Relaxed surfaces of As6Co3W2Fe2Ti3Na (P3m1)

Miller indices refer to the conventional cell with roughly a = 3.9 Å, c = 20.1 Å. A slab's termination, or an adsorbate's site, needn't be the most stable one. Unless it was free, the lattice is the bulk crystal's, which may come from another functional.

A (0001) slab (12 As, 6 Co, 4 Fe, 2 Na, 6 Ti and 4 W atoms), relaxed in r2SCAN with the first 22 atoms held:
34
Lattice="3.9255 0 0 0 6.7992 0 0 0 35.0151" pbc="T T F"
As 0 2.266 12.896
As 1.963 5.666 12.896
Fe 1.963 1.133 13.583
Fe 0 4.533 13.583
Ti 0 0 14.439
Ti 1.963 3.4 14.439
As 1.963 1.133 16.025
As 0 4.533 16.025
Co 0 0 16.902
Co 1.963 3.4 16.902
Ti 0 2.266 17.642
Ti 1.963 5.666 17.642
As 0 0 19.263
As 1.963 3.4 19.263
Fe 0 2.266 20.167
Fe 1.963 5.666 20.167
W 1.963 1.133 20.925
W 0 4.533 20.925
As 0 2.266 22.599
As 1.963 5.666 22.599
Co 1.963 1.133 23.231
Co 0 4.533 23.231
Na 1.963 5.666 7.7
As 0 0.004 9.528
As 1.963 3.391 9.507
Co 0 2.263 10.546
Co 1.963 5.67 10.567
W 1.963 1.139 11.22
W 0 4.528 11.226
Ti 1.963 3.413 24.427
Ti 0 6.785 24.404
As 1.963 1.068 25.636
As 0 4.587 25.647
Na 0 2.271 27.156

A (11-20) slab (36 As, 18 Co, 12 Fe, 6 Na, 18 Ti and 12 W atoms), relaxed in r2SCAN:
102
Lattice="6.7992 0 0 0 20.1951 0 0 0 24.6338" pbc="T T F"
As 6.691 0.528 7.213
As 2.203 3.432 7.25
As 4.789 15.913 7.189
As 4.5 6.563 7.308
As 6.792 9.84 7.308
Ti 6.784 4.934 7.41
Ti 2.319 8.181 7.421
As 2.29 13.016 7.362
Na 2.574 17.967 7.38
Co 2.181 1.083 7.497
W 4.511 1.812 7.495
Fe 4.514 4.086 7.457
Co 6.788 7.42 7.511
W 4.595 11.325 7.502
Co 4.613 13.639 7.546
Ti 0.075 14.568 7.469
Fe 2.337 10.599 7.562
Na 5.723 18.106 9.152
As 3.318 0.102 9.32
Fe 1.069 4.118 9.339
Ti 3.373 4.943 9.304
As 1.134 6.54 9.335
Ti 5.685 8.138 9.304
Ti 3.402 14.825 9.284
As 1.146 16.119 9.252
Co 5.561 1.089 9.398
W 1.056 1.784 9.361
As 5.629 3.451 9.39
Co 3.364 7.39 9.371
As 3.407 9.728 9.408
Fe 5.635 10.658 9.419
W 1.143 11.392 9.354
As 5.701 13.04 9.449
Co 1.14 13.737 9.415
As 4.527 16.151 11.246
As 6.736 0.08 11.319
Co 2.217 1.038 11.313
As 2.228 3.423 11.317
Fe 4.495 4.071 11.343
Ti 6.772 4.969 11.335
As 4.518 6.534 11.318
Co 6.797 7.378 11.331
Ti 2.258 8.13 11.334
As 0.002 9.745 11.334
Fe 2.274 10.652 11.35
As 2.288 13.088 11.345
Co 4.548 13.761 11.346
Ti 0.021 14.937 11.34
W 4.474 1.746 11.365
W 4.527 11.412 11.365
Na 2.204 18.058 11.35
As 3.337 0.08 13.315
Co 5.616 1.038 13.32
W 1.074 1.746 13.269
As 5.627 3.423 13.317
Fe 1.096 4.071 13.291
Ti 3.372 4.969 13.299
As 1.118 6.534 13.316
Co 3.397 7.378 13.302
Ti 5.657 8.13 13.299
As 3.401 9.745 13.3
Fe 5.674 10.652 13.284
W 1.127 11.412 13.269
As 5.687 13.088 13.289
Co 1.148 13.761 13.288
Ti 3.421 14.937 13.294
Na 5.603 18.058 13.284
As 1.127 16.151 13.387
Co 2.162 1.089 15.236
As 2.23 3.451 15.243
As 0.007 9.728 15.226
Fe 2.235 10.658 15.214
As 2.302 13.04 15.185
Co 4.539 13.737 15.219
As 6.718 0.102 15.314
W 4.456 1.784 15.272
Fe 4.468 4.118 15.294
Ti 6.772 4.943 15.329
As 4.533 6.54 15.298
Co 6.763 7.39 15.263
Ti 2.285 8.138 15.329
W 4.542 11.392 15.28
Ti 0.003 14.825 15.35
As 4.546 16.119 15.382
Na 2.323 18.106 15.481
Co 5.581 1.083 17.137
W 1.111 1.812 17.139
Co 3.388 7.42 17.123
Fe 5.737 10.599 17.072
W 1.195 11.325 17.132
Co 1.214 13.639 17.088
Fe 1.115 4.086 17.177
Ti 3.385 4.934 17.224
Ti 5.718 8.181 17.212
Ti 3.475 14.568 17.164
As 1.1 6.563 17.326
As 3.392 9.84 17.326
As 5.69 13.016 17.272
Na 5.973 17.967 17.254
As 3.291 0.528 17.421
As 5.602 3.432 17.384
As 1.39 15.913 17.445

A (0001) slab (6 As, 3 Co, 2 Fe, 1 Na, 3 Ti and 2 W atoms), relaxed in r2SCAN with the first 9 atoms held:
17
Lattice="3.9255 0 0 -1.9628 3.3996 0 0 0 32.909" pbc="T T F"
Ti 0 0 12.333
As 1.963 1.133 13.919
Co 0 0 14.796
Ti 0 2.266 15.536
As 0 0 17.157
Fe 0 2.266 18.061
W 1.963 1.133 18.819
As 0 2.266 20.493
Co 1.963 1.133 21.125
As 0 0 7.487
Co 0 2.266 8.44
W 1.963 1.133 9.125
As 0 2.266 10.788
Fe 1.963 1.133 11.482
Ti 0 0 22.277
As 1.963 1.133 23.542
Na 0 2.266 25.315

A (01-18) slab (36 As, 18 Co, 12 Fe, 6 Na, 18 Ti and 12 W atoms), relaxed in r2SCAN with the first 53 atoms held:
102
Lattice="3.9255 0 0 0 33.8748 0 0 0 30.8367" pbc="T T F"
Co 1.963 12.731 11.74
As 0 16.897 11.832
Co 0 27.22 13.136
As 1.963 25.692 13.293
W 1.963 28.531 13.271
As 1.963 31.346 13.282
Ti 1.963 0.211 13.394
Co 0 4.409 13.443
Fe 0 32.665 13.406
As 1.963 2.976 13.472
Ti 1.963 5.76 13.525
Fe 0 9.994 13.524
Ti 1.963 17.077 13.49
As 1.963 8.545 13.575
W 1.963 11.356 13.591
As 1.963 14.174 13.598
Na 1.963 22.617 13.633
Co 0 15.46 13.767
As 1.963 19.626 13.859
Co 1.963 29.949 15.163
As 0 0.201 15.309
As 0 28.421 15.32
W 0 31.261 15.298
Fe 1.963 1.52 15.433
Ti 0 2.94 15.421
As 0 5.705 15.498
Co 1.963 7.138 15.47
Ti 0 19.806 15.517
Ti 0 8.489 15.551
As 0 11.275 15.601
Fe 1.963 12.724 15.551
W 0 14.085 15.618
As 0 16.903 15.625
Na 0 25.346 15.66
Co 1.963 18.189 15.793
As 0 22.355 15.885
Co 0 32.679 17.19
W 1.963 0.115 17.324
As 1.963 2.93 17.335
As 1.963 31.151 17.347
Ti 1.963 5.669 17.448
Fe 0 4.249 17.46
As 1.963 8.435 17.525
Co 0 9.867 17.497
Ti 1.963 22.536 17.544
Ti 1.963 11.218 17.578
As 1.963 14.004 17.628
Fe 0 15.453 17.578
W 1.963 16.815 17.645
As 1.963 19.632 17.652
Na 1.963 28.075 17.686
Co 0 20.919 17.82
As 1.963 25.085 17.912
As 0 6.02 7.644
Ti 0 8.689 7.626
As 0 11.232 7.651
Na 0 13.999 7.731
Co 1.963 7.313 7.775
Ti 1.963 11.531 9.365
Ti 1.963 0.407 9.518
As 1.963 3.034 9.466
Fe 0 4.522 9.508
W 1.963 5.788 9.536
As 1.963 31.57 9.518
Co 0 32.836 9.545
As 1.963 8.685 9.592
Co 0 9.966 9.707
As 1.963 14.117 9.774
Na 1.963 16.96 9.784
Fe 1.963 29.933 11.343
Ti 0 31.393 11.338
Ti 0 3.031 11.449
As 0 28.697 11.38
As 0 0.28 11.466
Co 1.963 1.631 11.46
As 0 5.787 11.537
Fe 1.963 7.249 11.529
Ti 0 14.292 11.497
W 0 8.582 11.582
As 0 11.413 11.561
Na 0 19.691 11.813
Co 1.963 1.547 19.244
As 0 0.099 19.287
W 0 2.892 19.36
As 0 5.71 19.35
Ti 0 8.465 19.442
Fe 1.963 7.018 19.481
Co 1.963 12.635 19.516
Fe 1.963 18.224 19.461
As 0 11.281 19.561
Ti 0 14.059 19.621
W 0 19.542 19.613
As 0 16.756 19.721
As 1.963 2.855 21.328
Co 0 4.331 21.267
As 1.963 8.528 21.343
W 1.963 5.645 21.352
Fe 0 9.803 21.476
Ti 1.963 11.23 21.461
Co 1.963 7.166 23.175
As 0 5.792 23.292
W 0 8.505 23.297

A (01-13) slab (24 As, 12 Co, 8 Fe, 4 Na, 12 Ti and 8 W atoms), relaxed in r2SCAN with the first 27 atoms held:
68
Lattice="3.9255 0 0 -1.9628 22.6242 0 0 0 27.387" pbc="T T F"
Co 1.963 14.804 11.531
Na 1.963 19.73 11.582
As 0 6.84 11.745
Fe 0 11.559 11.9
Ti 0 16.374 12.008
As 1.963 3.536 12.144
Co 1.963 8.134 12.361
W 1.963 12.746 12.57
As 0 0.008 12.656
Fe 0 4.659 12.846
Ti 0 9.305 13.039
Co 1.963 1.444 13.2
Ti 1.963 5.934 13.471
As 0 18.488 13.479
As 1.963 15.262 13.839
W 0 2.556 13.908
As 0 11.773 14.331
Co 0 16.337 14.565
Na 0 21.263 14.617
As 1.963 8.372 14.779
Fe 1.963 13.091 14.935
Ti 1.963 17.906 15.042
As 0 5.068 15.178
Co 0 9.666 15.395
W 0 14.278 15.605
As 1.963 1.54 15.69
Fe 1.963 6.192 15.88
As 0 15.443 7.481
As 1.963 12.194 7.947
As 0 8.748 8.408
Co 0 13.313 8.498
Na 0 18.196 8.657
As 1.963 5.311 8.869
Fe 1.963 10.025 8.935
Ti 1.963 14.849 8.891
As 0 1.948 9.262
Co 0 6.556 9.347
W 0 11.199 9.534
As 0 21.261 9.709
Fe 1.963 3.101 9.777
Ti 1.963 7.779 9.969
Co 1.963 22.443 10.28
Ti 0 4.394 10.407
As 1.963 16.961 10.458
As 0 13.725 10.799
W 1.963 0.979 10.872
As 1.963 10.244 11.303
Ti 1.963 10.843 16.076
Co 0 2.958 16.256
Ti 0 7.507 16.485
As 1.963 20.041 16.766
W 1.963 4.106 16.922
As 0 16.685 16.877
As 1.963 13.287 17.396
Na 0 0.291 17.57
Co 1.963 17.758 17.577
As 0 9.951 17.86
Fe 0 14.578 17.944
Ti 0 19 18.059
As 1.963 6.686 18.216
Co 1.963 11.199 18.45
W 1.963 15.699 18.627
As 0 3.31 18.737
Fe 0 7.767 18.905
Ti 0 12.391 19.094
Co 1.963 4.629 19.223
Ti 1.963 9.049 19.536
W 0 5.777 19.929
